Relaxed structures from a DFT study of EtOH adsorbed on Si(100)-(2×1), with one F on each dimer atom

They can include metastable forms and reference structures, such as a clean host or a free molecule. Learned potentials proposed many of the starting structures, and made any amorphous part.

A slab (C2F8H22OSi56), relaxed in r2SCAN+rVV10 with the first 32 atoms held:
89
Lattice="10.8715 0 0 0 10.8715 0 0 0 31" pbc="T T F"
H 0.805 0.805 5.004
H 6.24 0.804 5
H 1.912 1.912 5.004
H 7.35 1.914 5
H 3.523 3.523 5.004
H 8.957 3.522 5
H 4.63 4.63 5.004
H 10.068 4.632 5
H 0.804 6.24 5
H 6.241 6.241 5.004
H 7.348 7.348 5.004
H 1.914 7.35 5
H 3.522 8.957 5
H 8.959 8.959 5.004
H 4.632 10.068 5
H 10.066 10.066 5.004
Si 0 0 5.927
Si 5.436 0 5.927
Si 2.718 2.718 5.927
Si 8.154 2.718 5.927
Si 0 5.436 5.927
Si 5.436 5.436 5.927
Si 2.718 8.154 5.927
Si 8.154 8.154 5.927
Si 4.077 1.359 7.286
Si 9.513 1.359 7.286
Si 1.359 4.077 7.286
Si 6.795 4.077 7.286
Si 4.077 6.795 7.286
Si 9.513 6.795 7.286
Si 1.359 9.513 7.286
Si 6.795 9.513 7.286
Si 8.129 0.021 8.642
Si 5.454 2.699 8.643
Si 10.856 2.738 8.643
Si 8.177 5.416 8.643
Si 2.699 5.451 8.643
Si 0.02 8.131 8.642
Si 5.416 8.179 8.642
Si 2.738 10.854 8.643
Si 1.365 1.362 9.935
Si 4.074 4.072 9.936
Si 6.796 6.798 9.923
Si 9.508 9.511 9.922
Si 6.788 1.359 10.071
Si 9.518 4.077 10.069
Si 1.359 6.788 10.068
Si 4.078 9.52 10.071
Si 10.864 0 11.242
Si 5.436 5.442 11.245
Si 2.727 2.709 11.279
Si 8.155 8.152 11.255
Si 2.716 8.155 11.45
Si 5.425 0.011 11.477
Si 8.151 2.721 11.452
Si 0.01 5.426 11.47
Si 9.564 1.302 12.713
Si 1.425 4.009 12.75
Si 6.732 4.135 12.708
Si 4.134 6.745 12.714
Si 9.46 6.847 12.725
Si 6.85 9.458 12.724
Si 1.299 9.574 12.702
Si 4.018 1.418 12.779
Si 0.488 2.197 13.94
Si 3.238 4.947 13.936
Si 7.649 5.933 13.916
Si 5.941 7.649 13.92
Si 10.374 8.659 13.914
Si 8.659 10.367 13.919
Si 2.197 0.483 13.953
Si 4.95 3.238 13.96
F 10.864 2.626 15.412
F 5.519 2.877 15.416
F 2.808 5.431 15.413
F 8.03 5.543 15.425
F 5.553 8.031 15.43
F 10.768 8.282 15.424
F 2.567 10.777 15.404
F 8.28 10.754 15.43
O 2.765 2.667 15.937
H 2.131 3.357 16.168
H 3.949 1.343 16.914
C 3.286 2.161 17.187
H 1.596 0.897 17.626
H 3.888 2.943 17.659
C 2.174 1.692 18.097
H 1.498 2.514 18.347
H 2.592 1.31 19.03

A slab (C2F8H22OSi56), relaxed in r2SCAN+rVV10 with the first 32 atoms held:
89
Lattice="10.8715 0 0 0 10.8715 0 0 0 31" pbc="T T F"
H 0.805 0.805 5.004
H 6.24 0.804 5
H 1.912 1.912 5.004
H 7.35 1.914 5
H 3.523 3.523 5.004
H 8.957 3.522 5
H 4.63 4.63 5.004
H 10.068 4.632 5
H 0.804 6.24 5
H 6.241 6.241 5.004
H 7.348 7.348 5.004
H 1.914 7.35 5
H 3.522 8.957 5
H 8.959 8.959 5.004
H 4.632 10.068 5
H 10.066 10.066 5.004
Si 0 0 5.927
Si 5.436 0 5.927
Si 2.718 2.718 5.927
Si 8.154 2.718 5.927
Si 0 5.436 5.927
Si 5.436 5.436 5.927
Si 2.718 8.154 5.927
Si 8.154 8.154 5.927
Si 4.077 1.359 7.286
Si 9.513 1.359 7.286
Si 1.359 4.077 7.286
Si 6.795 4.077 7.286
Si 4.077 6.795 7.286
Si 9.513 6.795 7.286
Si 1.359 9.513 7.286
Si 6.795 9.513 7.286
Si 8.134 0.024 8.641
Si 5.456 2.701 8.643
Si 10.847 2.738 8.642
Si 8.171 5.417 8.644
Si 2.702 5.456 8.642
Si 0.023 8.134 8.642
Si 5.417 8.169 8.646
Si 2.738 10.848 8.643
Si 1.355 1.356 9.921
Si 4.08 4.081 9.933
Si 6.79 6.787 9.94
Si 9.515 9.516 9.922
Si 6.795 1.364 10.069
Si 9.505 4.076 10.072
Si 1.366 6.796 10.067
Si 4.078 9.508 10.072
Si 2.714 2.715 11.238
Si 8.155 8.161 11.245
Si 0.001 -0.001 11.256
Si 5.434 5.429 11.284
Si 0.008 5.432 11.448
Si 5.433 0.006 11.453
Si 8.142 2.724 11.474
Si 2.726 8.144 11.472
Si 9.568 1.306 12.725
Si 4.025 1.436 12.707
Si 1.424 4.019 12.71
Si 9.477 6.866 12.702
Si 6.851 9.462 12.713
Si 1.312 9.572 12.726
Si 6.729 4.128 12.773
Si 4.134 6.73 12.762
Si 2.228 0.513 13.913
Si 0.509 2.218 13.914
Si 7.672 5.97 13.895
Si 5.946 7.669 13.939
Si 10.373 8.666 13.923
Si 8.655 10.37 13.922
Si 4.924 3.203 13.995
Si 3.207 4.922 13.959
F 2.614 0.133 15.423
F 5.292 2.536 15.406
F 0.13 2.611 15.425
F 2.641 5.351 15.398
F 8.097 5.613 15.42
F 5.612 8.139 15.435
F 10.748 8.266 15.431
F 8.268 10.751 15.431
O 5.403 5.195 16.024
H 6.344 5.346 16.169
H 3.924 4.329 17.128
C 4.832 4.899 17.319
H 3.832 6.789 17.521
H 5.521 4.249 17.866
C 4.528 6.166 18.083
H 5.437 6.743 18.263
H 4.079 5.925 19.048

A slab (C2F8H22OSi56), relaxed in r2SCAN+rVV10 with the first 32 atoms held:
89
Lattice="10.8715 0 0 0 10.8715 0 0 0 31" pbc="T T F"
H 0.805 0.805 5.004
H 6.24 0.804 5
H 1.912 1.912 5.004
H 7.35 1.914 5
H 3.523 3.523 5.004
H 8.957 3.522 5
H 4.63 4.63 5.004
H 10.068 4.632 5
H 0.804 6.24 5
H 6.241 6.241 5.004
H 7.348 7.348 5.004
H 1.914 7.35 5
H 3.522 8.957 5
H 8.959 8.959 5.004
H 4.632 10.068 5
H 10.066 10.066 5.004
Si 0 0 5.927
Si 5.436 0 5.927
Si 2.718 2.718 5.927
Si 8.154 2.718 5.927
Si 0 5.436 5.927
Si 5.436 5.436 5.927
Si 2.718 8.154 5.927
Si 8.154 8.154 5.927
Si 4.077 1.359 7.286
Si 9.513 1.359 7.286
Si 1.359 4.077 7.286
Si 6.795 4.077 7.286
Si 4.077 6.795 7.286
Si 9.513 6.795 7.286
Si 1.359 9.513 7.286
Si 6.795 9.513 7.286
Si 8.133 0.025 8.643
Si 5.458 2.699 8.644
Si 10.849 2.736 8.643
Si 8.173 5.412 8.642
Si 2.703 5.454 8.643
Si 0.019 8.138 8.642
Si 5.417 8.171 8.641
Si 2.734 10.853 8.643
Si 1.351 1.356 9.933
Si 4.086 4.081 9.935
Si 6.79 6.785 9.928
Si 9.517 9.525 9.929
Si 6.802 1.369 10.076
Si 9.501 4.063 10.072
Si 1.361 6.795 10.061
Si 4.08 9.515 10.062
Si 2.719 2.716 11.246
Si 8.151 8.157 11.233
Si 10.857 0.017 11.278
Si 5.453 5.421 11.278
Si 10.869 5.428 11.438
Si 2.722 8.156 11.45
Si 5.438 0.006 11.451
Si 8.151 2.717 11.497
Si 4.023 1.419 12.719
Si 1.41 4.02 12.708
Si 4.131 6.743 12.718
Si 9.458 6.849 12.687
Si 6.852 9.458 12.707
Si 1.31 9.569 12.716
Si 9.554 1.306 12.786
Si 6.745 4.125 12.788
Si 2.226 0.498 13.924
Si 0.523 2.215 13.931
Si 4.902 3.228 13.941
Si 3.203 4.944 13.913
Si 7.657 5.975 13.917
Si 5.933 7.666 13.917
Si 10.383 8.633 13.901
Si 8.666 10.324 13.927
O 8.153 2.761 15.246
H 8.846 3.427 15.32
F 2.617 0.111 15.431
F 0.191 2.649 15.448
F 2.804 5.33 15.419
F 8.12 5.683 15.431
F 5.552 8.059 15.425
F 10.762 8.229 15.407
F 5.16 2.835 15.475
F 8.279 10.562 15.465
H 7.07 1.629 16.533
C 7.913 2.312 16.602
H 8.783 1.743 16.943
H 6.742 4.019 17.213
C 7.615 3.456 17.542
H 8.462 4.141 17.616
H 7.415 3.063 18.541

A slab (C2F8H22OSi56), relaxed in r2SCAN+rVV10 with the first 32 atoms held:
89
Lattice="10.8715 0 0 0 10.8715 0 0 0 31" pbc="T T F"
H 0.805 0.805 5.004
H 6.24 0.804 5
H 1.912 1.912 5.004
H 7.35 1.914 5
H 3.523 3.523 5.004
H 8.957 3.522 5
H 4.63 4.63 5.004
H 10.068 4.632 5
H 0.804 6.24 5
H 6.241 6.241 5.004
H 7.348 7.348 5.004
H 1.914 7.35 5
H 3.522 8.957 5
H 8.959 8.959 5.004
H 4.632 10.068 5
H 10.066 10.066 5.004
Si 0 0 5.927
Si 5.436 0 5.927
Si 2.718 2.718 5.927
Si 8.154 2.718 5.927
Si 0 5.436 5.927
Si 5.436 5.436 5.927
Si 2.718 8.154 5.927
Si 8.154 8.154 5.927
Si 4.077 1.359 7.286
Si 9.513 1.359 7.286
Si 1.359 4.077 7.286
Si 6.795 4.077 7.286
Si 4.077 6.795 7.286
Si 9.513 6.795 7.286
Si 1.359 9.513 7.286
Si 6.795 9.513 7.286
Si 8.133 0.025 8.642
Si 5.456 2.701 8.643
Si 10.847 2.739 8.642
Si 8.172 5.417 8.643
Si 2.703 5.455 8.643
Si 0.023 8.134 8.643
Si 5.417 8.169 8.643
Si 2.738 10.849 8.643
Si 1.355 1.358 9.922
Si 4.082 4.08 9.935
Si 6.792 6.79 9.936
Si 9.515 9.517 9.923
Si 6.796 1.367 10.071
Si 9.506 4.077 10.071
Si 1.365 6.795 10.069
Si 4.078 9.507 10.069
Si 2.711 2.719 11.243
Si 8.155 8.161 11.244
Si 0.002 -0.001 11.255
Si 5.445 5.427 11.279
Si 5.434 0.003 11.45
Si 8.143 2.729 11.477
Si 10.87 5.439 11.451
Si 2.728 8.144 11.47
Si 9.568 1.305 12.724
Si 4.018 1.421 12.704
Si 1.411 4.021 12.714
Si 9.452 6.855 12.706
Si 6.853 9.464 12.713
Si 1.307 9.566 12.725
Si 6.737 4.137 12.779
Si 4.144 6.728 12.75
Si 2.221 0.506 13.915
Si 0.506 2.215 13.919
Si 3.207 4.916 13.941
Si 5.958 7.666 13.935
Si 10.367 8.652 13.915
Si 8.659 10.367 13.919
Si 4.916 3.203 13.955
Si 7.67 5.957 13.958
F 2.613 0.128 15.425
F 0.127 2.602 15.43
F 5.284 2.628 15.409
F 2.714 5.346 15.413
F 8.243 5.597 15.412
F 5.528 8.152 15.412
F 10.748 8.261 15.425
F 8.271 10.749 15.43
O 5.492 5.389 15.929
H 4.857 6.079 16.158
H 6.676 4.069 16.911
C 6.023 4.896 17.18
H 6.636 5.68 17.634
H 4.327 3.655 17.651
C 4.917 4.45 18.107
H 4.251 5.281 18.353
H 5.34 4.076 19.041
